Relaxed surfaces of Si2BAs (I-42d)

Miller indices refer to the conventional cell with roughly a = 5.1 Å, c = 10.1 Å. A slab's termination, or an adsorbate's site, needn't be the most stable one. Unless it was free, the lattice is the bulk crystal's, which may come from another functional.

A (101) slab with C added as an adsorbate (8 As, 8 B, 1 C and 16 Si atoms, net moment 0.2 μB), relaxed in RPBE with the first 19 atoms held:
33
Lattice="5.1459 0 0 0 11.3923 0 0 0 23.0621" pbc="T T F"
As 2.702 6.86 5.993
As 4.423 1.622 6.302
Si 1.739 9.069 6.475
Si 1.661 4.928 7.166
Si 3.645 10.726 7.184
B 2.694 3.117 7.382
B 5.106 9.227 7.403
Si 4.275 7.34 7.772
Si 1.362 1.62 7.903
B 0.087 5.562 8.373
B 2.421 11.388 8.687
Si 3.905 4.028 8.792
Si 1.206 9.831 8.971
As 2.548 7.885 9.574
As 0.004 2.211 9.786
Si 0.927 6.135 10.197
Si 3.5 0.551 10.365
As 2.577 4.475 10.776
As 5.121 10.194 10.988
Si 3.743 8.32 11.573
Si 1.395 2.539 11.73
B 5.008 6.819 11.819
B 2.604 0.993 12.139
Si 3.832 5.389 12.73
Si 1.625 10.71 12.766
C 0.141 2.844 13.092
B 2.513 8.909 13.143
Si 4.183 1.4 13.241
Si 1.013 7.515 13.356
B 0.258 4.268 13.489
Si 4.255 9.007 14.135
As 1.815 5.429 14.32
As 0.108 11.179 14.636

A (101) slab with C added as an adsorbate (8 As, 8 B, 1 C and 16 Si atoms), relaxed in RPBE with the first 19 atoms held:
33
Lattice="5.1459 0 0 0 11.3923 0 0 0 23.0621" pbc="T T F"
As 2.702 6.86 5.993
As 4.423 1.622 6.302
Si 1.739 9.069 6.475
Si 1.661 4.928 7.166
Si 3.645 10.726 7.184
B 2.694 3.117 7.382
B 5.106 9.227 7.403
Si 4.275 7.34 7.772
Si 1.362 1.62 7.903
B 0.087 5.562 8.373
B 2.421 11.388 8.687
Si 3.905 4.028 8.792
Si 1.206 9.831 8.971
As 2.548 7.885 9.574
As 0.004 2.211 9.786
Si 0.927 6.135 10.197
Si 3.5 0.551 10.365
As 2.577 4.475 10.776
As 5.121 10.194 10.988
Si 3.79 8.249 11.596
B 5.042 6.699 11.886
Si 1.382 2.649 11.965
B 2.594 1.014 12.16
Si 3.916 5.154 12.611
Si 1.655 10.705 12.788
Si 4.202 1.552 13.209
B 2.56 8.885 13.152
B 4.905 3.431 13.314
Si 1.035 7.515 13.366
C 1.181 3.837 13.501
Si 4.312 9.079 14.111
As 2.097 5.336 14.244
As 0.138 11.233 14.613

A (101) slab with C added as an adsorbate (8 As, 8 B, 1 C and 16 Si atoms), relaxed in RPBE with the first 19 atoms held:
33
Lattice="5.1459 0 0 0 11.3923 0 0 0 23.0621" pbc="T T F"
As 2.702 6.86 5.993
As 4.423 1.622 6.302
Si 1.739 9.069 6.475
Si 1.661 4.928 7.166
Si 3.645 10.726 7.184
B 2.694 3.117 7.382
B 5.106 9.227 7.403
Si 4.275 7.34 7.772
Si 1.362 1.62 7.903
B 0.087 5.562 8.373
B 2.421 11.388 8.687
Si 3.905 4.028 8.792
Si 1.206 9.831 8.971
As 2.548 7.885 9.574
As 0.004 2.211 9.786
Si 0.927 6.135 10.197
Si 3.5 0.551 10.365
As 2.577 4.475 10.776
As 5.121 10.194 10.988
Si 3.758 8.248 11.718
Si 1.305 2.616 11.752
B 5.057 6.657 11.894
B 2.592 1.072 12.162
Si 1.572 10.779 12.778
Si 3.845 4.839 12.915
B 0.014 3.296 13.165
B 2.372 8.897 13.205
Si 4.138 1.603 13.355
C 0.2 6.054 13.373
Si 0.657 7.86 13.608
As 1.382 4.67 14.218
Si 4.046 9.235 14.244
As 0.059 11.287 14.644

A (101) slab (8 As, 8 B and 16 Si atoms), relaxed in RPBE with the first 19 atoms held:
32
Lattice="5.1459 0 0 0 11.3923 0 0 0 23.0621" pbc="T T F"
As 2.702 6.86 5.993
As 4.423 1.622 6.302
Si 1.739 9.069 6.475
Si 1.661 4.928 7.166
Si 3.645 10.726 7.184
B 2.694 3.117 7.382
B 5.106 9.227 7.403
Si 4.275 7.34 7.772
Si 1.362 1.62 7.903
B 0.087 5.562 8.373
B 2.421 11.388 8.687
Si 3.905 4.028 8.792
Si 1.206 9.831 8.971
As 2.548 7.885 9.574
As 0.004 2.211 9.786
Si 0.927 6.135 10.197
Si 3.5 0.551 10.365
As 2.577 4.475 10.776
As 5.121 10.194 10.988
Si 3.78 8.246 11.591
Si 1.333 2.658 11.77
B 4.994 6.691 11.875
B 2.659 1.122 12.189
Si 3.936 5.065 12.659
Si 1.701 10.737 12.791
B 0.121 3.567 13.181
B 2.534 8.849 13.161
Si 4.232 1.757 13.397
Si 1.073 7.349 13.377
Si 4.313 9.006 14.087
As 1.85 5.061 14.261
As 0.127 11.217 14.569
